Relaxed point defects in Cu2MoO4 (Fddd)

Each is one defect in a periodic cell, named by the atoms that it adds and removes. Nearby atoms may have rearranged, and its site needn't be the most stable one. Unless it was free, the lattice is the bulk crystal's, which may come from another functional.

One O vacancy (Cu24Mo12O47), relaxed in r2SCAN:
83
Lattice="-8.9169 4.63 -4.9747 -8.9169 -4.63 4.9747 -13.3753 13.8899 0" pbc="T T T"
Cu -18.418 12.219 -3.684
O -17.877 14.035 -2.983
O -8.979 4.851 -2.853
O -19.912 11.219 -2.833
O -13.378 9.434 -2.709
Cu -9.935 3.314 -2.631
O -15.55 6.491 -2.578
Cu -14.329 7.864 -2.613
O -24.511 15.829 -2.633
Cu -16.765 10.545 -2.534
O -6.764 2.818 -2.314
Cu -12.252 5.863 -2.301
O -17.711 8.997 -2.293
O -15.65 11.979 -2.341
Cu -21.328 15.318 -2.314
O -13.309 4.37 -2.205
O -22.259 13.752 -2.175
O -10.915 7.096 -2.113
Mo -18.65 7.889 -1.272
Mo -14.243 3.229 -1.221
Mo -5.872 3.857 -1.175
Mo -23.139 12.534 -1.243
Mo -14.739 12.99 -1.195
Mo -10.11 8.291 -1.097
Cu -8.082 6.6 -0.359
O -6.97 4.951 -0.318
O -17.607 6.876 -0.26
O -22.025 11.54 -0.297
O -13.188 2.199 -0.244
O -11.262 9.28 -0.186
O -15.815 14.029 -0.232
O -15.294 4.097 -0.059
Cu -16.422 5.525 -0.052
O -19.7 8.786 -0.14
Cu -20.829 10.204 -0.099
O -13.787 11.938 -0.103
O -24.235 13.325 -0.065
Cu -12.028 0.829 -0.047
Cu -3.631 1.528 -0.037
O -4.949 2.83 -0.012
Cu -9.838 3.161 0.039
Cu -14.312 7.792 0.049
Cu -12.493 10.623 -0.017
O -8.486 1.953 0.115
Cu -19.151 3.817 0.075
O -13.056 6.487 0.086
Cu -23.645 8.419 0.149
O -24.673 9.931 0.115
O -17.466 11.168 0.08
Cu -18.776 12.407 0.122
Cu -28.038 13.12 0.108
O -6.559 -0.113 0.242
O -15.808 0.639 0.172
O -11.095 4.449 0.183
O -20.321 5.199 0.152
O -15.466 9.171 0.222
O -26.925 11.706 0.245
O -17.97 2.471 0.277
O -22.498 7.026 0.361
Mo -12.062 5.521 1.213
Mo -16.527 10.174 1.224
Mo -25.861 10.686 1.235
Mo -7.602 0.894 1.254
Mo -16.941 1.444 1.287
Mo -21.406 6.012 1.318
O -8.723 -0.092 2.214
O -17.597 9.184 2.237
O -13.102 4.576 2.317
Cu -10.271 -1.051 2.412
Cu -19.125 8.216 2.435
O -11.656 -2.256 2.513
Cu -14.64 3.581 2.487
O -15.134 6.94 2.538
O -20.476 6.993 2.48
O -6.289 -2.358 2.598
Cu -12.103 1.097 2.614
O -10.704 2.268 2.585
O -16.058 2.386 2.557
Cu -16.454 5.674 2.637
Cu -21.031 10.324 2.594
O -13.659 0.17 2.811
O -22.557 9.35 2.8
O -17.925 4.639 2.92

Ni in place of one Cu atom (Cu19Mo10NiO40, charge +1, atomic moments summing to 2 μB), relaxed in r2SCAN:
70
Lattice="0 0 9.9495 -8.9169 -4.63 4.9747 4.4584 -9.26 4.9747" pbc="T T T"
O -2.461 -2.619 2.458
Cu -1.255 -1.265 2.459
Cu 1.225 -3.4 2.553
Cu 1.328 -7.885 4.845
O -0.063 -6.72 4.836
O -2.092 -4.778 4.785
Cu -3.235 -3.368 4.865
Cu -5.67 -5.853 5.113
O 0.094 -2.507 5.148
Cu -1.255 -1.295 5.108
O 2.093 -4.49 5.174
O -6.755 -4.406 5.294
Mo 1.032 -3.546 6.236
Mo -3.461 -8.168 6.256
O 4.42 -9.215 7.181
O -0.004 -4.58 7.228
O -4.511 -9.179 7.253
O -2.521 -7.186 7.404
Cu -1.296 -5.837 7.416
Cu 1.274 -8.097 7.519
Cu -3.132 -3.484 7.505
O 0.018 -0.075 7.52
O -6.475 -6.684 7.613
O 2.481 -6.748 7.622
O -4.404 -4.771 7.635
O -1.962 -2.099 7.609
O 0.007 -9.382 7.651
Mo -0.975 -1.043 8.641
Mo -1.047 -10.386 8.657
Mo -5.451 -5.72 8.697
O -2.103 -9.419 9.689
O -6.436 -4.65 9.729
O -0.126 -11.411 9.763
Cu -3.216 -7.992 9.846
O -4.537 -6.744 9.814
O 0.011 -1.989 9.765
Cu 1.281 -3.283 9.852
Cu -5.628 -10.484 10.068
O 0.019 -7.215 10.104
Cu -1.283 -5.95 10.058
O -4.272 -11.681 10.22
O 2.048 -9.158 10.175
O -2.385 -4.51 10.169
O -4.342 -2.473 10.152
Mo 0.976 -8.204 11.216
Mo -3.422 -3.553 11.234
Mo -3.406 -12.77 11.301
O -0.044 -9.244 12.222
O -4.471 -4.574 12.221
O 1.911 -7.18 12.34
O -6.935 -7.215 12.379
Cu -5.696 -5.891 12.416
Cu -1.301 -10.514 12.505
Cu -3.234 -8.052 12.481
O -4.523 -9.318 12.615
O -1.981 -6.741 12.555
O -2.531 -11.871 12.658
O -0.025 -4.703 12.65
Mo -5.509 -10.324 13.684
Mo -1.033 -5.731 13.68
Ni -2.942 -12.322 14.601
O 2.48 -9.279 14.648
O -6.565 -9.379 14.741
O -4.478 -11.281 14.78
O -4.4 -7.152 15.101
Cu -1.22 -10.513 15.171
O -2.38 -9.127 15.16
Cu -3.192 -12.678 17.339
O -1.988 -11.34 17.403
Cu -5.805 -10.442 17.369

Ni in place of one Cu atom (Cu19Mo10NiO40, atomic moments summing to 1 μB), loosely relaxed in r2SCAN:
70
Lattice="0 0 9.9495 -8.9169 -4.63 4.9747 4.4584 -9.26 4.9747" pbc="T T T"
Cu 1.23 -3.388 2.546
O -2.438 -2.643 2.493
Cu -1.256 -1.273 2.451
O -0.043 -6.708 4.843
O -2.071 -4.764 4.789
Cu 1.334 -7.893 4.871
Cu -3.226 -3.363 4.87
Cu -5.664 -5.849 5.105
O 0.087 -2.512 5.136
Cu -1.255 -1.29 5.092
O 2.088 -4.492 5.174
O -6.754 -4.408 5.289
Mo 1.031 -3.54 6.23
Mo -3.454 -8.15 6.26
O 4.4 -9.225 7.139
O -4.501 -9.188 7.248
O -0.004 -4.566 7.231
O -2.527 -7.162 7.422
Cu -1.305 -5.811 7.427
Cu 1.291 -8.101 7.525
Cu -3.124 -3.47 7.498
O 0.03 -0.074 7.518
O -6.472 -6.674 7.595
O 2.485 -6.743 7.609
O -4.386 -4.762 7.612
O -1.95 -2.091 7.597
O 0.023 -9.378 7.679
Mo -0.961 -1.04 8.636
Mo -1.042 -10.378 8.678
Mo -5.435 -5.712 8.685
O -2.102 -9.401 9.699
O -6.413 -4.623 9.675
O -0.119 -11.407 9.784
Cu -3.232 -7.987 9.846
O -4.548 -6.732 9.838
O 0.021 -1.999 9.754
Cu 1.299 -3.282 9.858
Cu -5.633 -10.484 10.059
O 0.01 -7.219 10.112
Cu -1.292 -5.958 10.056
O -4.272 -11.675 10.211
O 2.031 -9.171 10.183
O -2.382 -4.509 10.157
O -4.288 -2.436 10.185
Mo 0.966 -8.211 11.224
Mo -3.405 -3.545 11.238
Mo -3.411 -12.77 11.293
O -0.06 -9.245 12.231
O -4.484 -4.555 12.215
O 1.917 -7.187 12.336
O -6.943 -7.194 12.362
Cu -5.723 -5.852 12.404
Cu -1.322 -10.513 12.546
Cu -3.22 -8.043 12.471
O -4.518 -9.298 12.595
O -1.966 -6.735 12.565
O -2.553 -11.881 12.65
O -0.005 -4.703 12.653
Mo -5.5 -10.312 13.673
Mo -1.017 -5.725 13.685
Ni -3.038 -12.412 14.556
O 2.491 -9.277 14.641
O -4.459 -11.271 14.731
O -6.55 -9.38 14.761
Cu -1.257 -10.549 15.139
O -4.389 -7.143 15.084
O -2.357 -9.089 15.192
Cu -3.174 -12.68 17.282
O -1.975 -11.334 17.439
Cu -5.781 -10.464 17.357
